Relaxed crystal structures

CaGa2O(BO3)2 (R32), relaxed in r2SCAN:
{"group": "R32", "cell": {"a": 4.85, "c": 24.278}, "sites": [["Ca", "3a", 0, 0, 0], ["Ga", "6c", 0, 0, 0.4282], ["B", "6c", 0, 0, 0.2688], ["O", "3b", 0, 0, 0.5], ["O", "18f", 0.0198, 0.2923, 0.2708]]}
